Relaxed structures from a DFT study of the aqueous cleavage of the Ta-O bond of TaO(OH)2-OTaO(OH)2 (a cluster model of Ta2O5) by acid hydrolysis with H3O⁺; 3 further explicit waters, hydrolysis

They can include metastable forms and fragments. Learned potentials proposed many of the starting structures.

The reactants' complex (13 H, 11 O and 2 Ta atoms, charge +1, singlet), relaxed in B3LYP-D4 in a continuum of water:
26
pbc="F F F"
O -0.1 1.481 -2.092
Ta 0.246 -0.253 -1.992
O -1.549 -1.092 -2.115
O 0.871 -0.772 -3.756
O 0.183 -0.64 -0.063
Ta -0.713 -0.164 1.552
O 0.883 0.561 2.38
O -2.031 0.634 2.696
O -0.749 -1.883 2.393
O -2.489 -0.703 0.329
O -0.943 1.83 0.496
O 3.145 0.554 0.813
O 2.362 -0.3 -1.496
H -2.103 -0.946 -2.896
H 1.309 -1.608 -3.98
H -2.77 1.255 2.621
H -0.227 -2.648 2.103
H 0.88 1.074 3.204
H -3.308 -0.189 0.41
H -2.307 -0.859 -0.645
H -1.778 2.312 0.603
H -0.691 1.879 -0.464
H 3.799 -0.03 1.228
H 2.369 0.556 1.425
H 2.692 0.023 -0.585
H 3.019 -0.071 -2.171

The products' complex (13 H, 11 O and 2 Ta atoms, charge +1, singlet), relaxed in B3LYP-D4 in a continuum of water:
26
pbc="F F F"
O 1.127 1.867 0.136
Ta 1.626 0.442 1.418
O 3.08 0.802 2.329
O 0.135 0.902 2.599
O 1.085 -1.469 1.427
Ta -2.093 -0.41 -0.605
O -2.191 -1.547 -2.148
O -1.415 -1.654 0.62
O -3.917 0.143 -0.715
O -2.097 0.908 1.192
O -0.827 0.793 -1.353
O 1.322 -0.839 -2.341
O 2.846 -0.308 -0.281
H 2.317 -0.518 -1.118
H 0.194 1.246 3.503
H -0.462 -1.661 0.953
H -4.615 -0.08 -0.078
H -1.523 -2.209 -2.389
H -2.403 1.823 1.076
H -1.292 0.936 1.791
H 1.792 2.293 -0.427
H -0.162 1.297 -0.799
H 1.665 -0.566 -3.206
H 1.687 -2.176 1.149
H 3.586 0.261 -0.55
H 0.535 -0.277 -2.182
